Relaxed structures from a DFT study of a C dangling bond (backed by three C, a C on a Si site of the top layer) near the interface of SiO2 on the polar faces of 4H-SiC (model 4)

They can include metastable forms and reference structures, such as a clean host or a free molecule. Learned potentials proposed many of the starting structures, and made any amorphous part.

A reaction's end (C92FH8O62Si118, net moment 1 μB), relaxed in r2SCAN:
281
Lattice="11.0972 0 0 -0.4268 11.089 0 -0.2095 -0.4619 25.8273" pbc="T T T"
C 8.886 4.119 0.643
C 10.215 9.213 0.553
C 1.646 0.392 0.708
C 9.739 1.121 0.716
C 6.714 1.916 0.686
C 0.763 3.327 0.709
C 7.177 9.962 0.679
C 4.182 10.664 0.739
C 3.77 2.573 0.826
C 5.923 4.714 0.809
C 2.948 5.532 0.776
C -0.042 6.277 0.758
C 8.047 7.03 0.787
C 5.072 7.734 0.823
C 2.184 8.559 0.762
Si 6.317 0.15 1.253
Si 0.352 1.606 1.341
Si 8.452 2.37 1.295
Si 10.595 4.567 1.339
Si 1.681 6.786 1.302
Si 9.771 7.519 1.306
Si 0.805 9.745 1.308
Si 8.921 10.457 1.254
Si 3.35 0.84 1.373
Si 2.48 3.815 1.352
Si 7.629 5.303 1.37
Si 4.646 6.005 1.36
Si 6.772 8.237 1.378
Si 5.447 3.055 1.513
Si 3.843 8.969 1.511
C 6.351 0.127 3.193
C 0.365 1.597 3.232
C 8.473 2.348 3.21
C 10.604 4.557 3.233
C 1.664 6.789 3.217
C 9.766 7.523 3.215
C 0.797 9.724 3.212
C 8.914 10.46 3.18
C 3.356 0.845 3.263
C 5.479 3.059 3.347
C 2.492 3.812 3.253
C 7.627 5.293 3.261
C 4.657 6.016 3.262
C 6.778 8.256 3.263
C 3.811 8.985 3.345
Si 9.752 1.103 3.838
Si -0.052 6.29 3.845
Si 10.185 9.238 3.846
Si 7.204 9.985 3.844
Si 1.643 0.361 3.863
Si 6.782 1.832 3.882
Si 3.761 2.572 3.907
Si 0.784 3.324 3.866
Si 8.905 4.061 3.87
Si 5.927 4.798 3.908
Si 2.933 5.541 3.862
Si 8.064 7.024 3.87
Si 5.087 7.742 3.912
Si 2.077 8.497 3.88
Si 4.231 10.725 3.891
C 9.752 1.102 5.739
C 2.931 5.542 5.75
C -0.057 6.283 5.739
C 10.184 9.242 5.741
C 7.201 9.984 5.745
C 1.646 0.364 5.753
C 6.781 1.836 5.772
C 3.776 2.576 5.781
C 0.786 3.32 5.752
C 8.906 4.055 5.76
C 5.927 4.798 5.783
C 8.056 7.019 5.76
C 5.075 7.753 5.785
C 2.072 8.501 5.763
C 4.224 10.723 5.774
Si 8.056 0.609 6.401
Si 5.071 1.35 6.41
Si 2.066 2.093 6.392
Si 10.182 2.823 6.394
Si 7.206 3.562 6.407
Si 4.211 4.307 6.388
Si 1.22 5.046 6.373
Si 9.334 5.782 6.383
Si 6.349 6.523 6.407
Si 3.358 7.265 6.39
Si 0.364 8.008 6.383
Si 8.477 8.749 6.382
Si 5.501 9.486 6.403
Si 2.508 10.228 6.389
Si 10.607 10.966 6.38
C -0.061 -0.117 8.276
C 8.052 0.61 8.301
C 5.072 1.346 8.305
C 2.07 2.102 8.278
C 10.182 2.821 8.3
C 7.206 3.563 8.306
C 4.215 4.302 8.269
C 1.221 5.045 8.26
C 9.328 5.78 8.277
C 6.336 6.522 8.292
C 3.357 7.264 8.278
C 0.362 8.009 8.278
C 8.472 8.748 8.278
C 5.498 9.487 8.305
C 2.509 10.229 8.282
Si 1.653 0.38 8.892
Si 9.752 1.096 8.938
Si 6.777 1.841 8.94
Si 3.784 2.582 8.893
Si 0.79 3.334 8.915
Si 8.915 4.06 8.934
Si 5.915 4.792 8.91
Si 2.932 5.527 8.881
Si -0.059 6.271 8.886
Si 8.042 7.016 8.893
Si 5.059 7.761 8.92
Si 2.079 8.499 8.894
Si 10.178 9.252 8.895
Si 7.206 9.979 8.937
Si 4.212 10.71 8.937
C 2.935 5.513 10.75
C 1.657 0.393 10.764
C 9.743 1.093 10.846
C 6.776 1.843 10.839
C 3.787 2.576 10.765
C 0.789 3.341 10.815
C 8.919 4.064 10.839
C 5.907 4.786 10.795
C -0.055 6.27 10.76
C 8.034 7.014 10.763
C 5.054 7.764 10.815
C 2.078 8.495 10.771
C 10.182 9.257 10.775
C 7.205 9.981 10.842
C 4.209 10.705 10.846
Si 9.758 7.513 11.334
Si 3.362 0.879 11.428
Si 0.362 1.608 11.414
Si 5.467 3.06 11.438
Si 2.52 3.787 11.413
Si 7.61 5.288 11.419
Si 4.622 6.027 11.399
Si 1.663 6.749 11.357
Si 6.772 8.252 11.436
Si 0.807 9.755 11.362
Si 6.349 0.12 11.485
Si 8.48 2.346 11.492
Si 10.623 4.584 11.496
Si 3.757 8.974 11.482
Si 8.911 10.446 11.519
C 1.699 6.694 13.199
C 9.752 7.51 13.152
C 0.849 9.803 13.204
C 0.343 1.613 13.271
C 2.638 3.662 13.322
C 7.569 5.274 13.301
C 4.602 6.031 13.27
C 6.779 8.245 13.328
C 6.346 0.121 13.386
C 3.399 1.035 13.35
C 8.457 2.36 13.415
C 5.304 3.011 13.357
C 10.651 4.607 13.502
C 3.735 8.976 13.455
C 8.917 10.415 13.549
C 3.779 2.573 13.77
Si 8.1 7.015 13.829
Si 1.656 0.424 13.875
Si 5.813 4.779 13.901
Si 2.937 5.464 13.884
Si 0.004 6.478 13.943
Si 5.088 7.71 13.939
Si 1.904 8.426 13.934
Si 10.35 9.106 13.947
Si 9.77 1.11 14.008
Si 6.726 1.858 14.019
Si 0.854 3.282 13.974
Si 8.863 4.112 14.029
Si 4.189 10.753 13.978
Si 7.135 9.938 14.074
F 3.775 2.575 15.17
C 0.384 8.015 15.158
O 8.429 6.977 15.441
O 1.457 0.435 15.518
O 5.664 4.904 15.528
O 2.804 5.452 15.512
O 10.031 1.215 15.64
O 6.922 1.925 15.645
O 0.849 3.026 15.615
O 5.359 7.504 15.555
O 4.236 10.64 15.615
O 8.603 4.349 15.653
O 6.758 9.865 15.703
Si 0.445 1.543 16.183
H 0.389 8.071 16.24
Si 8.449 5.744 16.5
Si 5.603 6.205 16.515
Si 5.435 10.207 16.624
Si 2.887 5.488 17.123
H 3.254 1.043 17.225
Si 6.715 1.852 17.245
O 7.037 6.024 17.307
O 9.775 5.74 17.412
O 1.434 6.096 17.537
O 4.297 6.258 17.478
O 6.218 0.364 17.579
O 5.547 2.894 17.613
O 0.535 1.467 17.77
O 4.854 9.187 17.766
O 3.179 4.106 17.916
O 8.023 2.006 18.207
Si -0.031 6.209 18.243
O -0.357 7.766 18.578
Si 4.462 3.443 18.667
O 10.494 10.385 19.148
Si 0.231 0.879 19.238
Si 4.583 9.608 19.323
O 3.95 -0.27 19.502
O 3.768 2.294 19.521
O 0.04 5.24 19.562
Si -0.017 8.955 19.621
O 5.368 4.34 19.697
O 10.109 1.778 19.834
Si 8.489 1.971 19.776
O 1.587 9.01 19.75
O 5.979 9.962 19.995
O 1.588 0.943 20.121
Si 3.207 0.973 20.208
O 2.245 6.469 20.233
O 4.029 8.354 20.195
O 7.904 3.381 20.37
Si 2.526 8.021 20.623
O 7.932 0.766 20.724
Si 1.083 5.454 20.763
Si 6.427 3.895 20.855
O 8.277 9.293 20.945
O -0.508 8.486 21.095
Si 7.069 10.343 21.082
O 1.816 4.156 21.407
O 5.801 2.6 21.591
O 8.575 6.756 21.721
O 3.633 1.087 21.78
Si 9.163 8.262 21.801
O 6.546 5.139 21.88
O 0.395 6.174 22.042
O 2.142 8.216 22.203
Si 4.572 2.166 22.524
O 6.55 10.071 22.598
Si 7.494 6.108 22.748
Si 2.451 4.377 22.903
O 3.796 3.521 22.961
Si 1.392 7.027 23.031
O 2.619 5.958 23.302
O 6.638 7.378 23.376
O 9.19 8.56 23.408
Si 6.249 8.946 23.731
O 5.208 1.542 23.887
O 8.246 5.179 23.889
O 4.642 9.031 23.949
O 7.657 2.551 24.046
O 2.971 -0.345 24.142
O 1 1.435 24.107
O 10.124 3.255 24.091
O 1.476 3.933 24.087
O -0.02 10.063 24.074
O 0.335 7.471 24.178
Si 10.377 8.682 24.516
Si 8.656 3.733 24.576
Si 1.475 0.006 24.678
Si 0.476 2.849 24.69
Si 6.276 2.278 24.859
Si 3.469 9.626 24.874
O 7.042 9.467 25.05
O 5.746 3.839 25.217
O 2.457 8.328 25.201
H 9.536 0.67 25.443
H 2.776 5.08 25.513
H -0.256 5.799 25.491
H 7.799 6.569 25.524
H 3.627 2.123 25.56
H 4.804 7.278 25.557

A reaction's end (C92FH8O62Si118, net moment 1 μB), relaxed in r2SCAN:
281
Lattice="11.0972 0 0 -0.4268 11.089 0 -0.2095 -0.4619 25.8273" pbc="T T T"
C 8.886 4.117 0.645
C 10.214 9.211 0.552
C 1.646 0.39 0.707
C 9.739 1.12 0.715
C 6.714 1.915 0.686
C 0.763 3.326 0.708
C 7.177 9.962 0.68
C 4.182 10.663 0.739
C 3.77 2.572 0.826
C 5.922 4.713 0.808
C 2.947 5.531 0.775
C -0.043 6.276 0.758
C 8.046 7.03 0.788
C 5.072 7.734 0.822
C 2.183 8.558 0.761
Si 6.316 0.15 1.252
Si 0.352 1.605 1.34
Si 8.452 2.369 1.295
Si 10.595 4.566 1.339
Si 1.68 6.785 1.3
Si 9.77 7.518 1.306
Si 0.805 9.744 1.307
Si 8.921 10.456 1.254
Si 3.35 0.839 1.371
Si 2.48 3.814 1.351
Si 7.629 5.302 1.369
Si 4.645 6.004 1.359
Si 6.771 8.236 1.377
Si 5.446 3.054 1.512
Si 3.843 8.968 1.51
C 6.35 0.127 3.193
C 0.364 1.597 3.231
C 8.471 2.348 3.21
C 10.603 4.556 3.233
C 1.663 6.788 3.216
C 9.765 7.522 3.215
C 0.796 9.723 3.212
C 8.913 10.459 3.179
C 3.355 0.844 3.262
C 5.478 3.058 3.346
C 2.491 3.811 3.252
C 7.625 5.293 3.26
C 4.656 6.016 3.261
C 6.777 8.255 3.262
C 3.81 8.984 3.345
Si 9.751 1.102 3.837
Si -0.053 6.289 3.844
Si 10.184 9.237 3.845
Si 7.203 9.984 3.843
Si 1.642 0.36 3.862
Si 6.78 1.831 3.881
Si 3.76 2.572 3.906
Si 0.783 3.323 3.865
Si 8.904 4.06 3.87
Si 5.926 4.797 3.907
Si 2.932 5.54 3.86
Si 8.062 7.023 3.869
Si 5.086 7.741 3.91
Si 2.076 8.496 3.879
Si 4.229 10.725 3.89
C 9.75 1.102 5.738
C 2.929 5.541 5.748
C -0.059 6.282 5.739
C 10.182 9.241 5.74
C 7.2 9.983 5.744
C 1.644 0.363 5.751
C 6.779 1.836 5.771
C 3.774 2.576 5.78
C 0.785 3.319 5.751
C 8.904 4.055 5.759
C 5.925 4.798 5.782
C 8.055 7.018 5.759
C 5.074 7.753 5.784
C 2.071 8.5 5.761
C 4.222 10.722 5.773
Si 8.054 0.608 6.4
Si 5.069 1.35 6.409
Si 2.064 2.093 6.39
Si 10.18 2.822 6.392
Si 7.204 3.562 6.407
Si 4.209 4.306 6.387
Si 1.218 5.046 6.372
Si 9.333 5.782 6.383
Si 6.347 6.522 6.406
Si 3.357 7.264 6.388
Si 0.362 8.007 6.382
Si 8.475 8.748 6.38
Si 5.499 9.486 6.402
Si 2.506 10.227 6.388
Si 10.605 10.965 6.378
C -0.065 -0.117 8.274
C 8.05 0.609 8.299
C 5.069 1.346 8.304
C 2.068 2.102 8.276
C 10.179 2.821 8.298
C 7.204 3.563 8.306
C 4.212 4.301 8.268
C 1.219 5.045 8.259
C 9.326 5.78 8.277
C 6.334 6.522 8.292
C 3.355 7.263 8.276
C 0.36 8.008 8.278
C 8.469 8.747 8.277
C 5.495 9.486 8.304
C 2.506 10.229 8.281
Si 1.649 0.38 8.888
Si 9.748 1.096 8.935
Si 6.774 1.841 8.938
Si 3.782 2.581 8.893
Si 0.788 3.333 8.912
Si 8.913 4.06 8.934
Si 5.912 4.792 8.909
Si 2.93 5.528 8.879
Si -0.06 6.27 8.886
Si 8.039 7.015 8.893
Si 5.057 7.761 8.919
Si 2.078 8.498 8.892
Si 10.175 9.251 8.893
Si 7.203 9.979 8.936
Si 4.21 10.71 8.935
C 2.934 5.515 10.747
C 1.651 0.391 10.759
C 9.739 1.093 10.844
C 6.773 1.843 10.838
C 3.784 2.575 10.766
C 0.785 3.34 10.81
C 8.916 4.065 10.841
C 5.904 4.787 10.794
C -0.056 6.269 10.761
C 8.031 7.013 10.763
C 5.051 7.765 10.817
C 2.078 8.493 10.771
C 10.178 9.255 10.772
C 7.202 9.982 10.842
C 4.207 10.705 10.847
Si 9.756 7.511 11.332
Si 3.354 0.876 11.427
Si 0.357 1.608 11.409
Si 5.466 3.061 11.439
Si 2.514 3.791 11.408
Si 7.606 5.287 11.42
Si 4.62 6.027 11.4
Si 1.662 6.747 11.359
Si 6.771 8.252 11.434
Si 0.804 9.751 11.355
Si 6.346 0.121 11.483
Si 8.476 2.347 11.492
Si 10.622 4.582 11.498
Si 3.755 8.976 11.484
Si 8.909 10.447 11.517
C 1.701 6.689 13.203
C 9.75 7.507 13.151
C 0.846 9.796 13.193
C 0.338 1.613 13.264
C 2.649 3.65 13.332
C 7.564 5.272 13.304
C 4.599 6.032 13.272
C 6.777 8.246 13.327
C 6.341 0.125 13.389
C 3.392 1.053 13.376
C 8.448 2.362 13.415
C 5.28 3.006 13.381
C 10.655 4.602 13.508
C 3.734 8.984 13.467
C 8.915 10.417 13.548
C 3.772 2.575 13.617
Si 8.097 7.014 13.828
Si 1.641 0.415 13.866
Si 5.804 4.774 13.908
Si 2.938 5.454 13.891
Si 0.003 6.475 13.943
Si 5.088 7.71 13.939
Si 1.899 8.424 13.934
Si 10.348 9.105 13.945
Si 9.766 1.115 14.006
Si 6.718 1.865 14.024
Si 0.866 3.272 13.975
Si 8.862 4.112 14.032
Si 4.182 10.766 13.969
Si 7.133 9.941 14.065
C 0.38 8.015 15.157
O 8.428 6.982 15.44
O 1.403 0.375 15.501
O 5.652 4.906 15.535
O 2.813 5.435 15.52
O 10.023 1.237 15.635
O 0.885 2.997 15.612
O 5.367 7.509 15.554
O 4.222 10.698 15.637
O 6.915 1.928 15.652
O 8.603 4.353 15.657
O 6.742 9.875 15.695
Si 0.448 1.524 16.184
H 0.383 8.074 16.238
H 3.688 0.754 16.458
Si 8.45 5.75 16.501
Si 5.603 6.211 16.518
Si 5.448 10.225 16.635
F 3.338 1.488 16.935
Si 2.894 5.496 17.133
Si 6.739 1.873 17.258
O 7.039 6.031 17.306
O 9.778 5.755 17.41
O 1.438 6.107 17.536
O 4.296 6.284 17.477
O 6.21 0.39 17.582
O 5.616 2.95 17.65
O 0.509 1.452 17.768
O 4.859 9.201 17.762
O 3.199 4.13 17.941
O 8.059 1.986 18.211
Si -0.027 6.22 18.243
O -0.351 7.778 18.582
Si 4.484 3.458 18.68
Si 0.236 0.889 19.247
O 10.493 10.395 19.175
Si 4.581 9.623 19.323
O 3.944 -0.258 19.465
O 3.808 2.315 19.554
O 0.045 5.25 19.559
Si -0.015 8.962 19.632
O 5.37 4.367 19.723
Si 8.506 1.972 19.787
O 1.588 9.02 19.763
O 10.126 1.794 19.858
O 5.975 9.987 19.994
O 1.604 0.965 20.109
Si 3.222 0.986 20.194
O 2.251 6.478 20.233
O 4.031 8.37 20.197
O 7.904 3.381 20.368
Si 2.53 8.029 20.629
O 7.954 0.763 20.734
Si 1.089 5.459 20.76
Si 6.431 3.897 20.865
O 8.265 9.276 20.94
O -0.509 8.486 21.103
Si 7.073 10.344 21.083
O 1.818 4.159 21.401
O 5.813 2.596 21.599
O 8.582 6.749 21.729
O 3.651 1.065 21.771
Si 9.161 8.259 21.803
O 6.556 5.131 21.901
O 0.401 6.176 22.04
O 2.149 8.216 22.21
Si 4.576 2.155 22.518
O 6.552 10.07 22.598
Si 7.501 6.106 22.759
Si 2.452 4.372 22.899
O 3.79 3.504 22.955
Si 1.396 7.024 23.034
O 2.623 5.953 23.302
O 6.644 7.378 23.383
O 9.188 8.563 23.41
Si 6.251 8.946 23.733
O 5.208 1.537 23.888
O 8.255 5.182 23.902
O 4.644 9.03 23.949
O 7.657 2.552 24.047
O 2.972 -0.346 24.142
O 1.002 1.434 24.107
O 10.124 3.249 24.092
O 1.474 3.932 24.083
O -0.018 10.062 24.073
O 0.335 7.469 24.178
Si 10.378 8.681 24.515
Si 8.658 3.731 24.579
Si 1.476 0.005 24.678
Si 0.478 2.847 24.689
Si 6.275 2.276 24.858
Si 3.47 9.624 24.873
O 7.042 9.472 25.051
O 5.744 3.837 25.216
O 2.458 8.326 25.2
H 9.535 0.669 25.442
H 2.774 5.079 25.511
H -0.257 5.797 25.49
H 7.798 6.568 25.525
H 3.626 2.122 25.559
H 4.803 7.277 25.557

A reaction's end (C92FH8O62Si118, net moment 1 μB), relaxed in r2SCAN:
281
Lattice="11.0972 0 0 -0.4268 11.089 0 -0.2095 -0.4619 25.8273" pbc="T T T"
C 8.882 4.114 0.642
C 10.209 9.209 0.551
C 1.642 0.387 0.705
C 9.734 1.117 0.714
C 6.709 1.911 0.684
C 0.759 3.324 0.705
C 7.173 9.956 0.687
C 4.177 10.66 0.737
C 3.765 2.569 0.824
C 5.918 4.71 0.805
C 2.943 5.528 0.773
C -0.047 6.273 0.757
C 8.042 7.027 0.787
C 5.068 7.731 0.822
C 2.179 8.555 0.76
Si 6.312 0.146 1.253
Si 0.348 1.602 1.339
Si 8.447 2.366 1.294
Si 2.476 3.812 1.35
Si 10.591 4.563 1.337
Si 1.676 6.782 1.3
Si 9.766 7.515 1.305
Si 0.801 9.741 1.306
Si 8.917 10.453 1.256
Si 3.345 0.836 1.371
Si 7.625 5.298 1.367
Si 4.641 6.001 1.357
Si 6.767 8.232 1.382
Si 5.442 3.051 1.511
Si 3.839 8.966 1.51
C 6.346 0.125 3.193
C 0.36 1.595 3.229
C 8.468 2.345 3.208
C 10.6 4.554 3.231
C 1.659 6.787 3.215
C 9.761 7.521 3.214
C 0.792 9.722 3.21
C 8.909 10.458 3.18
C 3.352 0.843 3.261
C 5.474 3.056 3.345
C 2.487 3.809 3.25
C 7.622 5.29 3.258
C 4.653 6.014 3.26
C 6.773 8.252 3.265
C 3.807 8.982 3.344
Si 9.747 1.101 3.837
Si -0.056 6.288 3.843
Si 10.181 9.236 3.845
Si 7.199 9.982 3.844
Si 1.639 0.359 3.861
Si 6.777 1.829 3.881
Si 3.756 2.57 3.905
Si 0.78 3.321 3.864
Si 8.9 4.058 3.869
Si 5.922 4.795 3.906
Si 2.929 5.539 3.859
Si 8.059 7.021 3.869
Si 5.082 7.739 3.911
Si 2.072 8.495 3.878
Si 4.226 10.723 3.89
C 9.747 1.101 5.738
C 0.781 3.318 5.75
C 2.926 5.541 5.747
C -0.062 6.281 5.737
C 10.179 9.241 5.739
C 7.197 9.983 5.745
C 1.641 0.363 5.751
C 6.776 1.835 5.771
C 3.771 2.575 5.779
C 8.901 4.054 5.758
C 5.922 4.797 5.781
C 8.052 7.017 5.758
C 5.07 7.752 5.784
C 2.067 8.5 5.76
C 4.219 10.722 5.772
Si 8.051 0.608 6.401
Si 5.066 1.349 6.409
Si 2.061 2.092 6.39
Si 10.176 2.822 6.392
Si 7.201 3.561 6.406
Si 4.206 4.306 6.386
Si 1.215 5.045 6.37
Si 9.329 5.781 6.381
Si 6.344 6.521 6.405
Si 3.353 7.264 6.387
Si 0.359 8.007 6.38
Si 8.472 8.748 6.38
Si 5.496 9.486 6.402
Si 2.503 10.227 6.388
Si 10.602 10.965 6.379
C -0.066 -0.116 8.275
C 8.047 0.61 8.301
C 5.067 1.347 8.304
C 2.065 2.103 8.277
C 10.176 2.821 8.297
C 7.201 3.562 8.305
C 4.209 4.302 8.267
C 1.215 5.046 8.257
C 9.323 5.78 8.274
C 6.331 6.522 8.29
C 3.352 7.265 8.274
C 0.357 8.009 8.275
C 8.467 8.748 8.276
C 5.493 9.488 8.303
C 2.504 10.23 8.28
Si 1.648 0.381 8.892
Si 9.746 1.097 8.938
Si 6.772 1.842 8.942
Si 3.78 2.582 8.893
Si 0.784 3.334 8.911
Si 8.909 4.06 8.933
Si 5.91 4.792 8.909
Si 2.927 5.529 8.876
Si -0.065 6.271 8.882
Si 8.037 7.015 8.891
Si 5.054 7.762 8.916
Si 2.074 8.5 8.89
Si 10.173 9.252 8.893
Si 7.201 9.979 8.935
Si 4.208 10.711 8.937
C 2.929 5.517 10.744
C 1.653 0.396 10.764
C 9.737 1.095 10.845
C 6.769 1.845 10.844
C 3.782 2.578 10.767
C 0.781 3.343 10.809
C 8.912 4.065 10.838
C 5.901 4.786 10.795
C -0.061 6.271 10.755
C 8.029 7.015 10.76
C 5.049 7.766 10.81
C 2.072 8.498 10.766
C 10.178 9.259 10.773
C 7.202 9.982 10.838
C 4.205 10.708 10.848
Si 9.754 7.515 11.329
Si 3.358 0.882 11.431
Si 0.355 1.61 11.414
Si 5.461 3.061 11.444
Si 2.51 3.793 11.401
Si 7.604 5.289 11.417
Si 4.617 6.03 11.395
Si 1.656 6.753 11.351
Si 6.768 8.253 11.43
Si 0.803 9.758 11.361
Si 6.347 0.119 11.486
Si 8.472 2.347 11.499
Si 10.616 4.586 11.492
Si 3.751 8.976 11.478
Si 8.908 10.448 11.517
C 9.748 7.513 13.146
C 1.691 6.7 13.191
C 0.845 9.809 13.204
C 0.336 1.616 13.271
C 2.618 3.677 13.304
C 7.563 5.277 13.3
C 4.596 6.038 13.266
C 6.775 8.243 13.321
C 6.355 0.104 13.388
C 3.391 1.047 13.359
C 8.443 2.36 13.417
C 5.283 3.027 13.371
C 3.727 8.979 13.44
C 10.641 4.612 13.494
C 8.918 10.415 13.545
C 3.743 2.603 13.76
Si 8.096 7.017 13.823
Si 1.652 0.43 13.878
Si 5.808 4.79 13.903
Si 2.929 5.474 13.875
Si -0.002 6.481 13.937
Si 5.081 7.718 13.93
Si 1.901 8.43 13.928
Si 10.348 9.108 13.944
Si 9.761 1.113 14.01
Si 0.839 3.289 13.967
Si 8.855 4.113 14.028
Si 4.192 10.751 13.992
Si 6.702 1.845 14.074
Si 7.144 9.93 14.07
H 5.191 1.418 15.086
F 3.682 2.646 15.17
C 0.381 8.015 15.154
O 8.425 6.997 15.436
O 1.478 0.454 15.523
O 5.665 4.922 15.53
O 2.806 5.464 15.503
O 10.041 1.203 15.642
O 0.834 3.038 15.61
O 5.355 7.521 15.55
O 4.213 10.501 15.629
O 7.122 1.96 15.685
O 8.617 4.374 15.653
O 6.782 9.857 15.702
Si 0.451 1.55 16.181
H 0.385 8.073 16.235
Si 8.455 5.766 16.497
Si 5.607 6.225 16.514
Si 5.455 10.16 16.626
Si 2.9 5.492 17.113
Si 6.769 1.84 17.26
O 7.041 6.045 17.304
O 9.778 5.771 17.413
O 6.196 0.368 17.525
O 1.447 6.092 17.538
O 4.299 6.276 17.475
O 5.592 2.892 17.581
O 0.553 1.475 17.768
O 4.933 9.155 17.806
O 3.217 4.104 17.885
Si -0.018 6.226 18.239
O 8.036 1.95 18.272
Si 4.5 3.437 18.634
O -0.326 7.787 18.573
Si 0.252 0.895 19.24
O 10.507 10.401 19.16
Si 4.598 9.624 19.336
O 3.929 -0.277 19.425
O 3.8 2.273 19.463
O 0.05 5.262 19.56
Si -0.006 8.969 19.629
O 5.4 4.326 19.676
Si 8.525 1.967 19.83
O 1.595 9.026 19.785
O 10.147 1.802 19.854
O 5.952 10.078 20.035
O 1.612 0.96 20.113
Si 3.23 0.968 20.171
O 2.263 6.487 20.239
O 4.048 8.385 20.232
O 7.931 3.384 20.397
Si 2.541 8.036 20.646
O 8.01 0.768 20.805
Si 1.095 5.47 20.759
Si 6.443 3.892 20.853
O 8.234 9.252 20.935
O 10.575 8.493 21.091
Si 7.079 10.356 21.115
O 1.822 4.165 21.395
O 5.813 2.595 21.582
O 3.671 1.066 21.74
O 8.582 6.737 21.727
Si 9.152 8.251 21.797
O 6.54 5.137 21.878
O 0.404 6.184 22.039
O 2.152 8.217 22.225
Si 4.582 2.153 22.508
O 6.564 10.072 22.627
Si 7.492 6.099 22.75
O 3.79 3.499 22.943
Si 2.452 4.369 22.895
Si 1.397 7.023 23.043
O 2.622 5.948 23.307
O 6.638 7.371 23.376
O 9.185 8.558 23.403
Si 6.25 8.936 23.742
O 5.209 1.534 23.877
O 8.238 5.17 23.892
O 7.654 2.543 24.046
O 4.642 9.026 23.951
O 2.97 -0.348 24.139
O 0.994 1.428 24.104
O 10.121 3.25 24.088
O 1.474 3.922 24.076
O -0.02 10.055 24.07
O 0.33 7.462 24.182
Si 10.372 8.676 24.513
Si 8.653 3.726 24.576
Si 1.472 0 24.676
Si 0.473 2.843 24.686
Si 6.271 2.271 24.856
Si 3.466 9.622 24.872
O 7.043 9.449 25.062
O 5.739 3.831 25.213
O 2.453 8.324 25.197
H 9.53 0.664 25.442
H 2.77 5.077 25.51
H -0.262 5.794 25.49
H 7.792 6.567 25.523
H 3.622 2.119 25.557
H 4.802 7.275 25.557
